Relaxed point defects in ZrHf3Ni4 (Imm2)

Each is one defect in a periodic cell, named by the atoms that it adds and removes. Nearby atoms may have rearranged, and its site needn't be the most stable one. Unless it was free, the lattice is the bulk crystal's, which may come from another functional.

One Hf vacancy (Hf23Ni32Zr8), relaxed in r2SCAN:
63
Lattice="-8.0949 6.4476 0 -8.0949 -6.4476 0 0 -6.4476 9.8801" pbc="T T T"
Ni -6.068 -4.905 0.819
Ni -10.115 -4.751 0.793
Ni -10.14 -1.692 0.79
Ni -2.02 -1.695 0.793
Ni -14.163 -1.541 0.819
Ni -6.06 -1.392 0.772
Ni -6.06 1.394 0.772
Ni -10.14 1.694 0.79
Hf -12.224 -3.248 1.332
Zr -8.014 -3.2 1.332
Hf -4.129 -3.198 1.332
Zr -8.014 3.202 1.332
Zr -8.141 -6.447 1.369
Hf -12.108 0.001 1.367
Zr -8.23 0.001 1.402
Hf -3.912 0.001 1.412
Hf -6.066 -1.591 3.514
Hf -6.066 1.592 3.514
Hf -10.104 -4.81 3.573
Hf -6.069 -4.844 3.576
Hf -14.164 -1.602 3.576
Hf -10.145 -1.631 3.571
Hf -2.009 -1.636 3.573
Hf -10.145 1.633 3.571
Ni -12.159 -3.231 4.093
Ni -8.085 -3.211 4.106
Ni -4.064 -3.215 4.093
Ni -12.156 0.001 4.145
Ni -8.128 0.001 4.109
Ni -4.015 0.001 4.102
Ni -8.085 3.212 4.106
Ni -8.077 -6.447 4.175
Ni -6.079 0.001 5.72
Ni -10.078 -6.447 5.772
Ni -14.177 -3.271 5.756
Ni -10.119 -3.207 5.769
Ni -6.082 -3.175 5.756
Ni -2.024 -3.239 5.769
Ni -10.151 0.001 5.771
Hf -8.03 -8.054 6.328
Zr -4.154 -4.86 6.34
Zr -12.137 -4.829 6.301
Hf -8.03 -4.84 6.328
Zr -12.249 -1.587 6.34
Hf -8.102 -1.612 6.3
Zr -4.042 -1.617 6.301
Hf -8.102 1.613 6.3
Hf -10.118 -9.674 8.476
Hf -6.082 -9.57 8.505
Hf -14.173 -6.447 8.474
Hf -10.167 -6.447 8.492
Ni -6.072 -6.447 8.46
Hf -1.98 -6.447 8.484
Hf -6.082 -3.324 8.505
Hf -10.118 -3.22 8.476
Ni -8.075 -11.266 9.034
Ni -12.171 -8.083 9.048
Ni -8.064 -7.885 9.019
Ni -4.08 -7.894 9.046
Ni -8.064 -5.009 9.019
Ni -4.08 -4.999 9.046
Ni -12.171 -4.81 9.048
Ni -8.075 -1.628 9.034

One Zr vacancy (Hf24Ni32Zr7), relaxed in r2SCAN:
63
Lattice="-8.0949 6.4476 0 -8.0949 -6.4476 0 0 -6.4476 9.8801" pbc="T T T"
Ni -10.092 -5.021 0.849
Ni -6.098 -5.021 0.849
Ni -10.099 -1.636 0.836
Ni -6.091 -1.636 0.836
Ni -14.193 -1.425 0.849
Ni -1.997 -1.425 0.849
Ni -10.099 1.637 0.836
Ni -6.091 1.637 0.836
Ni -8.095 -6.447 1.445
Zr -8.095 -3.341 1.38
Hf -12.142 -3.223 1.41
Hf -4.048 -3.223 1.41
Hf -12.091 0 1.399
Zr -8.095 0 1.416
Hf -4.099 0 1.399
Zr -8.095 3.342 1.38
Hf -10.036 -4.847 3.552
Hf -6.154 -4.847 3.552
Hf -14.249 -1.599 3.552
Hf -10.126 -1.614 3.586
Hf -6.064 -1.614 3.586
Hf -1.941 -1.599 3.552
Hf -10.126 1.615 3.586
Hf -6.064 1.615 3.586
Ni -12.142 -3.223 4.103
Ni -8.095 -3.172 4.128
Ni -4.048 -3.223 4.103
Ni -12.182 0 4.099
Ni -4.008 0 4.099
Ni -8.095 3.173 4.128
Ni -8.095 0 4.167
Ni -10.09 -6.447 5.711
Ni -6.1 -6.447 5.711
Ni -14.187 -3.237 5.78
Ni -10.098 -3.209 5.78
Ni -6.092 -3.209 5.78
Ni -2.003 -3.237 5.78
Ni -10.145 0 5.772
Ni -6.045 0 5.772
Hf -8.095 -8.05 6.31
Zr -12.117 -4.814 6.316
Hf -8.095 -4.844 6.31
Zr -4.073 -4.814 6.316
Zr -12.168 -1.633 6.316
Zr -4.022 -1.633 6.316
Hf -8.095 -1.589 6.375
Hf -8.095 1.59 6.375
Hf -14.035 -6.447 8.481
Hf -10.152 -6.447 8.526
Hf -6.038 -6.447 8.526
Hf -2.155 -6.447 8.481
Hf -10.035 -9.698 8.557
Hf -6.155 -9.698 8.557
Hf -10.035 -3.196 8.557
Hf -6.155 -3.196 8.557
Ni -8.095 -11.517 9.103
Ni -12.131 -8.141 9.097
Ni -4.059 -8.141 9.097
Ni -8.095 -7.988 9.052
Ni -8.095 -4.906 9.052
Ni -12.131 -4.754 9.097
Ni -4.059 -4.754 9.097
Ni -8.095 -1.377 9.103

One Ni vacancy (Hf24Ni31Zr8), relaxed in r2SCAN:
63
Lattice="-8.0949 6.4476 0 -8.0949 -6.4476 0 0 -6.4476 9.8801" pbc="T T T"
Ni -6.064 -4.854 0.837
Ni -10.125 -4.821 0.825
Ni -14.159 -1.594 0.837
Ni -10.125 -1.629 0.822
Ni -6.064 -1.582 0.825
Ni -2.03 -1.626 0.825
Ni -10.125 1.629 0.822
Ni -6.064 1.582 0.825
Zr -8.093 -6.448 1.375
Hf -12.156 -3.22 1.379
Zr -8.08 -3.228 1.376
Hf -4.061 -3.228 1.379
Hf -12.141 0 1.37
Zr -8.123 0 1.391
Hf -4.018 0 1.39
Zr -8.08 3.228 1.376
Hf -10.124 -4.824 3.572
Hf -6.067 -4.837 3.586
Hf -14.162 -1.61 3.586
Hf -10.12 -1.622 3.568
Hf -6.065 -1.606 3.564
Hf -2.029 -1.624 3.572
Hf -10.12 1.622 3.568
Hf -6.065 1.606 3.564
Ni -12.144 -3.227 4.109
Ni -8.096 -3.219 4.122
Ni -4.049 -3.221 4.109
Ni -12.145 0 4.125
Ni -8.107 0 4.119
Ni -4.032 0 4.108
Ni -8.096 3.219 4.122
Ni -8.083 -6.448 4.161
Ni -10.087 -6.448 5.762
Ni -14.174 -3.267 5.76
Ni -10.116 -3.21 5.769
Ni -6.079 -3.18 5.76
Ni -2.021 -3.237 5.769
Ni -10.135 0 5.76
Ni -6.075 0 5.763
Hf -8.084 -8.088 6.302
Zr -12.122 -4.838 6.323
Hf -8.084 -4.807 6.302
Zr -4.083 -4.823 6.298
Zr -12.178 -1.625 6.298
Hf -8.11 -1.604 6.32
Zr -4.027 -1.61 6.323
Hf -8.11 1.604 6.32
Hf -10.113 -9.674 8.501
Hf -6.079 -9.674 8.507
Hf -14.166 -6.448 8.499
Hf -10.097 -6.448 8.5
Hf -2.046 -6.448 8.496
Hf -10.113 -3.222 8.501
Hf -6.079 -3.221 8.507
Hf -6.064 -6.448 8.596
Ni -8.098 -11.301 9.048
Ni -8.087 -8.049 9.034
Ni -8.087 -4.846 9.034
Ni -8.098 -1.595 9.048
Ni -12.141 -8.054 9.062
Ni -4.053 -8.062 9.053
Ni -12.141 -4.842 9.062
Ni -4.053 -4.833 9.053
